Relaxed point defects in InGaN2 (I-42d)

Each is one defect in a periodic cell, named by the atoms that it adds and removes. Nearby atoms may have rearranged, and its site needn't be the most stable one. Unless it was free, the lattice is the bulk crystal's, which may come from another functional.

One N vacancy (Ga16In16N31, charge +3), loosely relaxed in r2SCAN:
63
Lattice="-9.5415 0 0 0 -9.5415 0 -4.7707 -4.7707 9.3643" pbc="T T T"
Ga -7.16 -2.396 0.006
N -1.386 -5.928 1.135
N -3.4 -8.348 1.169
N -6.143 -5.98 1.17
N -8.179 -3.577 1.167
N -3.409 -3.577 1.17
N -6.141 -1.173 1.163
N -1.387 -1.223 1.197
Ga -2.403 -9.545 2.339
In -4.753 -7.162 2.335
Ga -7.164 -4.76 2.329
In -9.546 -2.413 2.346
Ga -2.409 -4.748 2.357
In -4.739 -2.409 2.359
In -9.749 -6.974 2.51
Ga -6.935 -9.799 2.599
N -8.362 -10.585 3.53
N -3.579 -10.557 3.514
N -10.726 -8.535 3.503
N -5.945 -8.506 3.535
N -8.339 -5.793 3.506
N -3.588 -5.794 3.501
N -10.738 -3.754 3.517
N -5.964 -3.761 3.493
In -2.384 -11.925 4.681
Ga -4.74 -9.561 4.715
Ga -9.529 -9.53 4.703
In -7.161 -7.154 4.703
In -2.414 -7.138 4.698
Ga -9.562 -4.763 4.698
Ga -4.771 -4.772 4.677
In -7.132 -2.438 4.717
N -10.564 -10.727 5.844
N -5.796 -5.954 5.848
N -8.525 -3.585 5.848
N -3.751 -3.577 5.841
N -5.794 -10.741 5.854
N -8.52 -8.342 5.856
N -3.753 -8.334 5.853
N -10.566 -5.971 5.85
Ga -9.514 -11.907 6.988
Ga -4.763 -11.938 6.997
In -11.902 -9.487 6.978
In -7.155 -9.54 7.014
Ga -9.541 -7.153 7.024
Ga -4.793 -7.162 7.003
In -11.934 -4.771 6.99
In -7.184 -4.787 6.999
N -10.722 -12.963 8.166
N -5.967 -12.926 8.196
N -13.133 -10.88 8.166
N -8.352 -10.904 8.185
N -10.737 -8.165 8.204
N -5.971 -8.168 8.182
N -13.105 -6.129 8.195
N -8.355 -6.129 8.199
Ga -11.708 -11.667 9.098
In -4.983 -4.948 9.185
In -9.51 -9.514 9.344
In -4.775 -9.51 9.349
Ga -7.179 -7.18 9.347
In -9.522 -14.303 9.362
Ga -7.178 -11.918 9.361

One N vacancy (Ga16In16N31, charge +1), loosely relaxed in r2SCAN:
63
Lattice="-9.5415 0 0 0 -9.5415 0 -4.7707 -4.7707 9.3643" pbc="T T T"
In -4.772 -9.536 0.003
Ga -7.178 -2.378 0.004
In -9.492 -9.443 0.086
N -3.412 -8.349 1.165
N -6.152 -5.976 1.158
N -1.352 -5.981 1.164
N -8.187 -3.578 1.167
N -3.395 -3.571 1.168
N -6.148 -1.181 1.18
N -1.35 -1.171 1.167
In -9.487 -7.247 2.24
Ga -2.389 -9.541 2.338
In -4.768 -7.161 2.328
Ga -7.177 -4.774 2.332
Ga -2.374 -4.788 2.335
In -9.559 -2.396 2.331
In -4.754 -2.403 2.355
Ga -7.06 -9.698 2.505
N -8.371 -10.598 3.549
N -3.584 -10.554 3.515
N -10.719 -8.52 3.492
N -5.969 -8.503 3.521
N -8.37 -5.839 3.461
N -3.592 -5.793 3.491
N -10.738 -3.755 3.507
N -5.976 -3.762 3.498
In -2.369 -7.145 4.639
Ga -9.552 -9.53 4.695
Ga -4.758 -9.535 4.703
In -7.174 -7.143 4.697
Ga -9.555 -4.801 4.657
Ga -4.775 -4.779 4.672
In -7.154 -2.431 4.716
In -2.385 -2.389 4.675
N -5.801 -10.731 5.846
N -3.746 -8.301 5.846
N -10.574 -5.97 5.849
N -5.801 -5.958 5.85
N -3.757 -3.577 5.835
N -10.575 -10.731 5.852
N -8.53 -8.342 5.86
N -8.537 -3.616 5.854
Ga -9.543 -11.927 7.003
Ga -4.781 -11.935 7.001
In -11.922 -9.494 6.989
In -7.16 -9.535 7.02
Ga -9.548 -7.146 7.029
Ga -4.778 -7.123 7.041
In -11.946 -4.781 6.997
In -7.146 -4.778 7.046
N -13.136 -10.866 8.15
N -10.756 -12.962 8.188
N -5.954 -12.945 8.196
N -8.359 -10.908 8.186
N -10.747 -8.159 8.206
N -5.97 -8.168 8.187
N -13.137 -6.08 8.239
N -8.36 -6.128 8.205
Ga -11.864 -11.792 9.223
Ga -7.158 -11.926 9.357
In -9.528 -9.522 9.351
In -4.79 -9.529 9.361
Ga -7.144 -7.137 9.358

One N vacancy (Ga16In16N31, charge +2, atomic moments summing to 0.6 μB), loosely relaxed in r2SCAN:
63
Lattice="-9.5415 0 0 0 -9.5415 0 -4.7707 -4.7707 9.3643" pbc="T T T"
In -0.054 -9.538 -0.001
Ga -7.175 -2.385 0.005
N -1.37 -5.957 1.148
N -3.409 -8.348 1.167
N -6.146 -5.976 1.163
N -8.185 -3.578 1.167
N -3.396 -3.575 1.17
N -6.145 -1.178 1.171
N -1.367 -1.194 1.184
Ga -2.402 -9.546 2.339
In -9.592 -7.151 2.332
In -4.762 -7.161 2.331
Ga -7.174 -4.769 2.33
In -9.554 -2.406 2.339
Ga -2.384 -4.772 2.35
In -4.748 -2.41 2.356
Ga -6.997 -9.75 2.554
N -8.367 -10.593 3.54
N -3.587 -10.558 3.515
N -10.724 -8.533 3.498
N -5.958 -8.503 3.528
N -8.361 -5.826 3.473
N -3.59 -5.795 3.496
N -10.736 -3.755 3.515
N -5.971 -3.764 3.495
Ga -9.54 -9.53 4.701
Ga -4.75 -9.545 4.711
In -7.17 -7.146 4.698
In -2.383 -7.141 4.66
Ga -9.557 -4.792 4.673
Ga -4.774 -4.778 4.674
In -7.144 -2.438 4.715
In -2.386 -2.388 4.678
N -10.571 -10.73 5.847
N -5.8 -10.736 5.848
N -3.748 -8.312 5.849
N -5.799 -5.957 5.849
N -3.756 -3.578 5.838
N -8.526 -8.34 5.858
N -10.572 -5.971 5.851
N -8.528 -3.607 5.851
Ga -9.53 -11.921 6.993
Ga -4.774 -11.935 6.998
In -11.91 -9.488 6.983
In -7.159 -9.536 7.016
Ga -9.545 -7.148 7.028
Ga -4.785 -7.136 7.03
In -11.943 -4.778 6.995
In -7.156 -4.785 7.032
N -10.741 -12.963 8.176
N -5.964 -12.929 8.196
N -13.137 -10.869 8.154
N -8.36 -10.904 8.182
N -10.745 -8.16 8.206
N -5.971 -8.168 8.184
N -13.129 -6.094 8.227
N -8.357 -6.129 8.203
Ga -11.784 -11.725 9.156
In -9.519 -9.514 9.347
In -9.534 -14.305 9.363
Ga -7.174 -11.918 9.358
In -4.785 -9.519 9.355
Ga -7.154 -7.153 9.353

One Ga vacancy (Ga15In16N32, charge -3), loosely relaxed in r2SCAN:
63
Lattice="-9.5415 0 0 0 -9.5415 0 -4.7707 -4.7707 9.3643" pbc="T T T"
In -9.543 -9.542 0.028
In -4.773 -9.54 0.001
Ga -2.382 -7.151 0.001
Ga -2.379 -2.392 -0.001
N -3.443 -8.33 1.141
N -6.101 -1.215 1.133
N -8.159 -8.35 1.168
N -6.133 -5.953 1.164
N -1.356 -5.96 1.162
N -8.192 -3.585 1.16
N -3.411 -3.592 1.167
N -1.384 -1.194 1.167
Ga -7.136 -9.577 2.335
Ga -2.407 -9.515 2.339
In -4.76 -7.138 2.35
Ga -7.173 -4.767 2.34
Ga -2.371 -4.779 2.343
In -4.785 -2.406 2.348
In -9.558 -7.222 2.386
In -9.527 -2.322 2.39
N -8.261 -10.6 3.427
N -10.829 -8.478 3.428
N -3.606 -10.579 3.497
N -5.939 -8.51 3.497
N -8.356 -5.796 3.497
N -3.573 -5.779 3.521
N -5.973 -3.766 3.518
N -10.732 -3.748 3.501
In -11.89 -11.886 4.692
In -7.206 -11.885 4.665
Ga -4.771 -9.544 4.684
In -11.881 -7.199 4.669
In -7.198 -7.2 4.689
Ga -9.542 -4.774 4.678
Ga -4.774 -4.772 4.68
N -5.779 -5.971 5.843
N -3.772 -3.571 5.844
N -10.611 -10.84 5.934
N -5.801 -10.731 5.862
N -3.747 -8.353 5.861
N -8.48 -8.242 5.932
N -10.578 -5.94 5.869
N -8.509 -3.602 5.863
Ga -9.574 -11.953 7.025
Ga -4.772 -11.913 7.022
In -11.863 -9.561 6.968
In -7.229 -9.526 6.966
Ga -4.778 -7.174 7.019
Ga -9.51 -7.133 7.03
In -11.949 -4.758 7.013
In -7.14 -4.784 7.012
N -10.758 -12.985 8.227
N -5.958 -12.953 8.198
N -13.127 -10.896 8.201
N -8.35 -10.926 8.195
N -10.738 -8.162 8.194
N -5.966 -8.187 8.198
N -13.133 -6.133 8.197
N -8.33 -6.096 8.232
In -9.542 -9.544 9.332
Ga -11.936 -11.923 9.362
In -4.776 -9.542 9.359
Ga -11.934 -7.167 9.362

One Ga vacancy (Ga15In16N32, charge -2, atomic moments summing to 0.7 μB), loosely relaxed in r2SCAN:
63
Lattice="-9.5415 0 0 0 -9.5415 0 -4.7707 -4.7707 9.3643" pbc="T T T"
In -9.544 -9.542 0.016
Ga -2.377 -7.161 0.01
In -0.006 -4.77 0.014
Ga -7.172 -2.391 0.005
N -3.437 -8.35 1.133
N -6.101 -1.212 1.128
N -8.161 -8.351 1.158
N -6.138 -5.958 1.161
N -1.365 -5.955 1.162
N -8.196 -3.579 1.165
N -3.413 -3.591 1.161
N -1.383 -1.195 1.157
Ga -7.138 -9.575 2.327
Ga -2.395 -9.518 2.34
In -4.751 -7.143 2.329
Ga -7.172 -4.766 2.334
Ga -2.376 -4.774 2.343
In -4.785 -2.404 2.343
In -9.563 -7.218 2.367
In -9.528 -2.312 2.391
N -8.24 -10.6 3.425
N -10.834 -8.459 3.421
N -3.6 -10.577 3.498
N -5.934 -8.514 3.492
N -8.366 -5.794 3.498
N -3.582 -5.779 3.512
N -5.973 -3.767 3.512
N -10.732 -3.742 3.504
In -7.168 -7.177 4.633
In -11.881 -11.875 4.685
In -7.197 -11.893 4.659
Ga -4.764 -9.546 4.68
In -11.902 -7.196 4.654
Ga -9.548 -4.769 4.681
Ga -4.775 -4.77 4.667
N -5.796 -5.975 5.833
N -3.762 -3.571 5.831
N -5.785 -10.744 5.854
N -3.757 -8.347 5.861
N -10.585 -5.951 5.86
N -8.516 -3.592 5.863
N -10.648 -10.84 5.995
N -8.373 -8.186 6.041
Ga -9.559 -11.953 7.038
Ga -4.762 -11.927 7.021
In -11.91 -9.552 6.997
In -7.161 -9.589 7.023
Ga -4.783 -7.166 7.015
In -11.952 -4.753 7.008
In -7.144 -4.778 7.005
Ga -9.579 -7.119 7.057
N -10.751 -12.986 8.216
N -5.964 -12.954 8.189
N -13.142 -10.9 8.21
N -8.348 -10.932 8.203
N -10.755 -8.172 8.2
N -5.967 -8.188 8.191
N -13.132 -6.134 8.188
N -8.335 -6.122 8.2
In -9.547 -9.547 9.342
Ga -11.935 -11.928 9.356
Ga -7.152 -7.165 9.363
In -9.543 -4.777 9.358

One In vacancy (Ga16In15N32, charge -3), loosely relaxed in r2SCAN:
63
Lattice="-9.5415 0 0 0 -9.5415 0 -4.7707 -4.7707 9.3643" pbc="T T T"
Ga -7.167 -7.172 0.016
In -0.001 -4.77 0.004
Ga -2.375 -2.37 0.014
N -8.085 -8.325 1.182
N -3.435 -8.33 1.171
N -1.369 -5.962 1.175
N -6.126 -5.929 1.172
N -8.176 -3.576 1.174
N -3.419 -3.608 1.173
N -6.111 -1.21 1.168
N -1.462 -1.213 1.179
In -9.529 -7.268 2.221
In -9.559 -2.272 2.218
Ga -2.386 -9.567 2.299
Ga -7.16 -9.519 2.299
In -4.783 -7.143 2.338
Ga -7.181 -4.774 2.346
Ga -2.363 -4.767 2.346
In -4.763 -2.397 2.339
N -8.334 -10.562 3.504
N -3.596 -10.571 3.523
N -10.753 -8.523 3.504
N -5.949 -8.511 3.522
N -8.384 -5.813 3.488
N -3.576 -5.783 3.519
N -5.969 -3.756 3.521
N -10.702 -3.726 3.49
Ga -9.542 -9.543 4.655
Ga -4.771 -9.541 4.678
In -11.915 -7.146 4.687
In -7.168 -7.143 4.663
Ga -9.542 -4.771 4.676
Ga -4.769 -4.77 4.701
In -7.168 -2.394 4.691
In -2.375 -2.397 4.663
N -10.556 -10.74 5.838
N -5.8 -10.72 5.836
N -3.742 -8.362 5.832
N -8.529 -8.345 5.835
N -5.791 -5.982 5.85
N -10.586 -5.931 5.864
N -8.498 -3.609 5.864
N -3.751 -3.558 5.851
Ga -9.536 -11.951 7.01
In -7.169 -9.553 7.016
In -11.915 -9.53 7.016
Ga -9.548 -7.136 7.008
Ga -4.792 -11.932 7.06
Ga -4.747 -7.154 7.056
In -12.036 -4.786 7.13
In -7.048 -4.758 7.128
N -10.737 -12.943 8.179
N -5.996 -12.853 8.166
N -13.099 -10.88 8.187
N -8.379 -10.896 8.185
N -10.706 -8.187 8.183
N -5.985 -8.202 8.185
N -13.095 -6.228 8.169
N -8.349 -6.14 8.178
Ga -7.14 -11.94 9.341
Ga -11.943 -7.143 9.338
In -9.541 -4.771 9.348
In -9.542 -9.54 9.357

One In vacancy (Ga16In15N32, charge -2, atomic moments summing to 0.7 μB), loosely relaxed in r2SCAN:
63
Lattice="-9.5415 0 0 0 -9.5415 0 -4.7707 -4.7707 9.3643" pbc="T T T"
Ga -7.161 -7.164 0.007
In -0.002 -4.778 0.002
Ga -7.155 -2.388 0.007
N -8.079 -8.318 1.187
N -3.431 -8.328 1.168
N -1.371 -5.96 1.174
N -6.128 -5.93 1.169
N -8.18 -3.582 1.177
N -3.417 -3.598 1.174
N -6.11 -1.207 1.174
N -1.464 -1.245 1.193
In -9.531 -7.255 2.225
Ga -7.157 -9.528 2.309
Ga -2.381 -9.542 2.3
In -4.785 -7.143 2.336
Ga -7.18 -4.779 2.349
Ga -2.367 -4.767 2.345
In -4.762 -2.394 2.347
In -9.543 -2.299 2.253
N -8.334 -10.561 3.508
N -3.577 -10.561 3.513
N -10.745 -8.521 3.501
N -5.95 -8.512 3.52
N -8.389 -5.816 3.489
N -3.579 -5.782 3.514
N -5.97 -3.757 3.518
N -10.711 -3.725 3.492
Ga -9.54 -9.541 4.659
Ga -4.768 -9.536 4.678
In -11.915 -7.145 4.674
In -7.171 -7.146 4.662
Ga -9.547 -4.769 4.678
Ga -4.772 -4.771 4.696
In -11.918 -2.394 4.672
In -7.165 -2.395 4.692
N -10.556 -10.737 5.839
N -5.791 -10.724 5.835
N -3.737 -8.351 5.839
N -8.531 -8.341 5.838
N -5.796 -5.978 5.85
N -10.597 -5.932 5.868
N -8.503 -3.607 5.861
N -3.755 -3.56 5.851
Ga -9.535 -11.945 7.009
In -7.169 -9.557 7.006
In -11.916 -9.537 7.014
Ga -4.777 -7.162 7.042
Ga -9.55 -7.135 7.008
Ga -4.788 -11.933 7.06
In -12.016 -4.76 7.111
In -7.067 -4.755 7.115
N -13.063 -6.254 8.149
N -10.733 -12.94 8.183
N -6.005 -12.857 8.168
N -13.099 -10.883 8.186
N -8.377 -10.891 8.184
N -10.72 -8.179 8.182
N -5.986 -8.205 8.184
N -8.353 -6.138 8.179
Ga -7.145 -11.933 9.345
In -9.543 -9.538 9.358
Ga -7.159 -7.156 9.357
In -9.541 -4.769 9.352

One interstitial N atom (Ga16In16N33, charge +1, atomic moments summing to 1.5 μB), loosely relaxed in r2SCAN:
65
Lattice="-9.5415 0 0 0 -9.5415 0 -4.7707 -4.7707 9.3643" pbc="T T T"
Ga -7.154 -7.192 0.003
Ga -2.343 -7.167 0.005
In -4.726 -0.013 0.005
N -6.165 -1.144 1.139
N -8.16 -8.35 1.171
N -3.37 -8.351 1.171
N -6.163 -6.012 1.2
N -1.267 -6.021 1.173
N -8.132 -3.581 1.171
N -4.092 -3.596 1.18
N -2.792 -3.571 1.179
N -1.263 -1.136 1.164
Ga -7.156 -9.511 2.341
Ga -2.343 -9.538 2.333
In -4.726 -7.146 2.334
In -9.479 -2.373 2.339
In -9.475 -7.2 2.375
Ga -7.14 -4.778 2.364
Ga -2.142 -4.916 2.479
In -4.996 -2.216 2.529
N -8.313 -10.554 3.526
N -3.541 -10.565 3.505
N -10.704 -8.536 3.526
N -5.925 -8.518 3.494
N -8.313 -5.811 3.533
N -3.523 -5.779 3.507
N -6.001 -3.753 3.584
N -10.616 -3.749 3.561
Ga -9.509 -9.547 4.698
Ga -4.745 -9.521 4.678
In -11.871 -7.161 4.693
In -7.106 -7.166 4.688
Ga -9.463 -4.792 4.726
Ga -4.731 -4.755 4.679
In -11.882 -2.401 4.661
In -7.181 -11.912 4.755
N -3.719 -8.334 5.806
N -5.743 -5.961 5.841
N -3.704 -3.572 5.841
N -10.528 -10.753 5.855
N -5.756 -10.722 5.85
N -8.477 -8.355 5.86
N -10.513 -5.97 5.866
N -8.49 -3.594 5.898
In -11.951 -9.561 6.947
Ga -9.518 -11.953 7.028
Ga -4.734 -11.926 7.005
In -7.113 -9.529 7.036
Ga -9.501 -7.175 7.026
Ga -4.693 -7.141 6.981
In -11.876 -4.764 7.011
In -7.1 -4.769 7.011
N -10.775 -8.175 8.12
N -5.852 -8.182 8.146
N -10.699 -12.953 8.212
N -5.932 -12.934 8.177
N -13.079 -10.917 8.18
N -8.308 -10.908 8.197
N -13.079 -6.12 8.172
N -8.292 -6.149 8.199
In -9.767 -9.715 9.17
Ga -6.914 -7.013 9.229
In -14.242 -14.272 9.327
Ga -11.908 -7.155 9.344
In -14.25 -9.557 9.363

One interstitial N atom (Ga16In16N33, charge +3), loosely relaxed in r2SCAN:
65
Lattice="-9.5415 0 0 0 -9.5415 0 -4.7707 -4.7707 9.3643" pbc="T T T"
Ga -7.162 -2.405 0.011
In -4.745 -0.004 0.007
N -1.41 -5.913 1.125
N -8.726 -8.369 1.177
N -7.586 -8.373 1.172
N -3.401 -8.349 1.173
N -6.111 -5.945 1.156
N -8.182 -3.58 1.17
N -3.416 -3.58 1.168
N -6.109 -1.212 1.184
N -1.411 -1.235 1.206
In -4.751 -7.155 2.334
Ga -7.161 -4.756 2.329
Ga -2.425 -4.734 2.35
In -9.539 -2.399 2.343
Ga -2.405 -9.542 2.354
In -4.719 -2.437 2.379
In -9.854 -6.892 2.603
Ga -6.862 -9.869 2.669
N -8.344 -10.601 3.55
N -3.576 -10.567 3.524
N -10.759 -8.53 3.547
N -8.338 -5.781 3.517
N -3.587 -5.79 3.505
N -10.737 -3.754 3.505
N -5.964 -3.77 3.509
N -5.916 -8.515 3.555
Ga -4.721 -9.57 4.732
Ga -9.524 -9.531 4.704
In -7.161 -7.163 4.687
In -2.445 -7.131 4.734
Ga -4.771 -4.78 4.688
Ga -9.561 -4.741 4.701
In -11.915 -2.389 4.689
In -7.127 -2.447 4.735
N -10.556 -10.729 5.846
N -10.568 -5.959 5.849
N -8.536 -3.576 5.841
N -3.745 -3.583 5.846
N -5.785 -10.742 5.862
N -8.518 -8.338 5.856
N -3.757 -8.342 5.862
N -5.798 -5.97 5.853
Ga -9.496 -11.9 6.98
Ga -4.755 -11.942 7
In -11.898 -9.483 6.969
In -7.147 -9.537 7.012
Ga -4.79 -7.185 7.001
Ga -9.545 -7.149 7.016
In -11.932 -4.766 7.011
In -7.219 -4.794 6.96
N -10.69 -12.959 8.156
N -5.999 -12.934 8.153
N -13.108 -10.873 8.155
N -8.347 -10.898 8.183
N -10.739 -8.157 8.196
N -5.969 -8.171 8.196
N -13.104 -6.144 8.188
N -8.353 -6.135 8.196
Ga -11.637 -11.612 9.049
In -5.088 -5.032 9.088
In -9.496 -9.491 9.326
In -4.764 -9.527 9.35
Ga -7.18 -11.928 9.351
Ga -7.193 -7.192 9.358

One interstitial N atom (Ga16In16N33, charge -1), loosely relaxed in r2SCAN:
65
Lattice="-9.5415 0 0 0 -9.5415 0 -4.7707 -4.7707 9.3643" pbc="T T T"
In -4.934 -9.46 0.038
Ga -2.382 -7.158 -0.001
Ga -7.151 -2.405 0.029
Ga -2.419 -2.38 0.01
N -7.561 -8.578 0.301
N -6.099 -5.898 1.147
N -3.429 -8.341 1.168
N -1.356 -5.956 1.164
N -8.196 -3.573 1.202
N -3.379 -3.606 1.174
N -1.41 -1.231 1.198
N -6.113 -1.288 1.253
N -8.441 -8.718 1.492
Ga -2.396 -9.535 2.344
In -9.562 -7.157 2.348
In -4.793 -7.148 2.333
Ga -7.149 -4.758 2.341
Ga -2.371 -4.781 2.354
In -9.548 -2.366 2.379
In -4.713 -2.431 2.356
Ga -7.144 -9.692 2.471
N -3.559 -10.584 3.529
N -10.763 -8.507 3.537
N -5.958 -8.537 3.517
N -8.352 -5.783 3.502
N -3.583 -5.793 3.514
N -10.736 -3.758 3.535
N -5.917 -3.789 3.516
N -8.343 -10.665 3.651
In -11.908 -11.939 4.727
Ga -9.532 -9.513 4.674
Ga -4.742 -9.548 4.673
In -11.911 -7.107 4.701
In -7.153 -7.144 4.657
Ga -9.537 -4.769 4.706
Ga -4.75 -4.786 4.718
In -7.063 -2.442 4.705
N -10.542 -10.692 5.828
N -3.755 -8.322 5.806
N -8.438 -3.605 5.811
N -5.758 -10.728 5.859
N -8.518 -8.307 5.851
N -5.804 -5.967 5.87
N -10.584 -5.918 5.901
N -3.742 -3.582 5.891
Ga -9.399 -11.862 6.895
In -11.897 -9.459 6.957
In -7.124 -9.506 6.985
Ga -4.776 -7.183 7.005
Ga -9.541 -7.113 7.04
Ga -4.743 -11.912 7.054
In -7.179 -4.786 7.066
In -11.946 -4.705 7.194
N -10.54 -12.829 7.985
N -13.105 -10.777 8.124
N -5.952 -12.945 8.205
N -8.278 -10.866 8.16
N -10.716 -8.168 8.199
N -5.985 -8.156 8.193
N -13.125 -6.238 8.179
N -8.399 -6.095 8.255
Ga -11.722 -11.73 9.115
In -9.486 -9.519 9.33
In -4.818 -4.869 9.312
In -4.775 -9.508 9.363

One interstitial N atom (Ga16In16N33, charge -3), loosely relaxed in r2SCAN:
65
Lattice="-9.5415 0 0 0 -9.5415 0 -4.7707 -4.7707 9.3643" pbc="T T T"
Ga -7.164 -7.169 0.001
Ga -2.408 -7.23 0
In -0.023 -4.738 0.019
Ga -2.28 -2.49 0.106
N -1.39 -0.958 1.143
N -3.503 -8.354 1.171
N -8.163 -8.35 1.172
N -1.391 -6.205 1.19
N -6.154 -6.023 1.189
N -7.96 -3.578 1.172
N -3.69 -3.576 1.16
N -1.189 -3.584 1.178
N -6.152 -1.135 1.153
Ga -2.281 -4.676 2.232
Ga -7.165 -9.534 2.341
Ga -2.408 -9.479 2.339
In -9.558 -2.42 2.319
In -4.849 -2.362 2.349
In -9.531 -7.183 2.356
In -4.753 -7.123 2.363
Ga -7.12 -4.779 2.356
N -8.358 -10.57 3.513
N -3.592 -10.553 3.51
N -5.968 -8.513 3.515
N -8.34 -5.797 3.54
N -3.542 -5.738 3.485
N -10.746 -8.518 3.555
N -5.974 -3.744 3.564
N -10.739 -3.768 3.783
In -2.397 -11.904 4.704
Ga -9.563 -9.557 4.68
Ga -4.773 -9.532 4.673
In -7.145 -7.164 4.706
In -11.891 -7.092 4.652
Ga -4.734 -4.735 4.663
In -7.183 -2.404 4.694
Ga -9.513 -4.782 4.764
N -5.791 -10.748 5.819
N -8.533 -8.367 5.823
N -3.708 -8.329 5.78
N -5.76 -5.934 5.797
N -10.56 -10.721 5.89
N -10.53 -5.997 5.909
N -8.476 -3.596 5.923
N -3.761 -3.561 5.883
Ga -4.747 -7.151 6.944
Ga -9.544 -11.941 7.032
Ga -4.79 -11.914 7.024
In -7.173 -9.57 7.002
In -11.959 -9.525 7.007
Ga -9.506 -7.196 7.042
In -11.917 -4.768 6.999
In -7.12 -4.838 7.048
N -5.985 -8.155 7.929
N -5.974 -12.955 8.147
N -10.753 -8.184 8.138
N -10.742 -12.958 8.191
N -13.127 -10.898 8.197
N -8.363 -10.921 8.198
N -8.309 -6.19 8.215
N -13.109 -6.134 8.167
In -14.3 -14.287 9.346
In -9.525 -4.81 9.338
In -9.626 -9.568 9.35
Ga -11.89 -7.152 9.352

One interstitial N atom (Ga16In16N33, charge +2, atomic moments summing to 0.7 μB), loosely relaxed in r2SCAN:
65
Lattice="-9.5415 0 0 0 -9.5415 0 -4.7707 -4.7707 9.3643" pbc="T T T"
Ga -2.346 -7.173 0.007
In -9.471 -4.78 -0.001
N -4.044 -3.551 1.146
N -6.149 -1.146 1.14
N -8.158 -8.351 1.17
N -3.369 -8.353 1.17
N -6.148 -6.007 1.201
N -1.283 -5.998 1.171
N -8.128 -3.581 1.172
N -2.834 -3.595 1.178
N -1.285 -1.162 1.169
Ga -7.159 -9.504 2.347
Ga -2.344 -9.532 2.333
In -4.722 -7.16 2.339
In -9.472 -2.381 2.338
In -9.474 -7.197 2.371
Ga -7.14 -4.776 2.362
Ga -2.118 -4.976 2.541
In -5.037 -2.16 2.586
N -8.312 -10.558 3.518
N -3.54 -10.561 3.511
N -10.7 -8.535 3.519
N -5.928 -8.517 3.499
N -8.313 -5.805 3.528
N -3.527 -5.792 3.517
N -5.978 -3.753 3.568
N -10.634 -3.747 3.555
Ga -9.505 -9.548 4.691
Ga -4.75 -9.51 4.69
In -11.867 -7.175 4.701
In -7.109 -7.162 4.688
Ga -9.466 -4.794 4.725
Ga -4.724 -4.76 4.693
In -11.886 -2.399 4.681
In -7.183 -11.907 4.755
N -3.721 -8.335 5.82
N -5.746 -5.961 5.844
N -3.706 -3.573 5.848
N -10.528 -10.745 5.854
N -5.754 -10.727 5.851
N -8.478 -8.355 5.854
N -10.515 -5.971 5.865
N -8.488 -3.59 5.884
In -11.954 -9.563 6.948
Ga -9.52 -11.958 7.013
Ga -4.732 -11.928 7.013
In -7.116 -9.534 7.019
Ga -9.492 -7.172 7.012
Ga -4.696 -7.137 6.985
In -11.879 -4.767 7.014
In -7.096 -4.756 7.003
N -10.751 -8.176 8.137
N -10.699 -12.95 8.204
N -5.93 -12.936 8.187
N -13.079 -10.913 8.187
N -8.307 -10.908 8.195
N -5.867 -8.186 8.151
N -13.078 -6.125 8.18
N -8.29 -6.141 8.189
In -9.809 -9.769 9.119
Ga -6.887 -6.966 9.174
In -14.246 -14.279 9.333
Ga -11.908 -7.156 9.349
Ga -11.926 -11.969 9.362
In -9.492 -4.772 9.357

One interstitial N atom (Ga16In16N33, charge -2, atomic moments summing to 0.8 μB), loosely relaxed in r2SCAN:
65
Lattice="-9.5415 0 0 0 -9.5415 0 -4.7707 -4.7707 9.3643" pbc="T T T"
Ga -7.158 -7.177 0.002
In -9.512 -4.754 0.016
Ga -2.327 -2.474 0.106
N -1.379 -6.146 1.149
N -3.466 -8.355 1.171
N -8.176 -8.35 1.171
N -6.151 -6.021 1.186
N -7.979 -3.577 1.173
N -3.695 -3.581 1.163
N -1.206 -3.587 1.178
N -6.149 -1.136 1.155
N -1.375 -1.018 1.186
Ga -2.33 -4.693 2.238
Ga -7.16 -9.525 2.339
In -9.54 -7.17 2.345
In -9.509 -2.404 2.321
Ga -2.404 -9.49 2.358
In -4.747 -7.131 2.354
Ga -7.115 -4.784 2.357
In -4.855 -2.362 2.359
N -8.341 -10.562 3.519
N -3.598 -10.551 3.513
N -10.741 -8.506 3.549
N -5.964 -8.508 3.512
N -8.349 -5.791 3.526
N -3.544 -5.749 3.49
N -5.976 -3.752 3.569
N -10.734 -3.734 3.7
In -2.401 -11.901 4.696
Ga -9.552 -9.547 4.68
Ga -4.777 -9.529 4.677
In -7.151 -7.157 4.691
In -11.902 -7.103 4.667
Ga -9.524 -4.771 4.732
Ga -4.739 -4.752 4.674
In -7.174 -2.4 4.704
N -5.787 -10.744 5.833
N -8.523 -8.359 5.83
N -3.724 -8.33 5.801
N -5.766 -5.956 5.817
N -10.559 -10.725 5.873
N -10.536 -5.976 5.892
N -8.492 -3.595 5.902
N -3.752 -3.568 5.874
Ga -9.549 -11.943 7.025
Ga -4.782 -11.923 7.024
In -7.176 -9.572 7.008
In -11.948 -9.529 6.997
Ga -9.509 -7.18 7.034
Ga -4.757 -7.162 6.979
In -11.923 -4.773 7.014
In -7.132 -4.827 7.036
N -5.974 -8.192 8.01
N -10.753 -8.176 8.134
N -10.738 -12.963 8.192
N -5.971 -12.964 8.152
N -13.11 -10.908 8.188
N -8.369 -10.923 8.191
N -8.31 -6.181 8.216
N -13.118 -6.137 8.182
Ga -7.177 -11.987 9.347
In -9.631 -9.571 9.338
In -9.519 -4.8 9.346
In -4.769 -14.298 9.356
Ga -11.885 -7.146 9.35
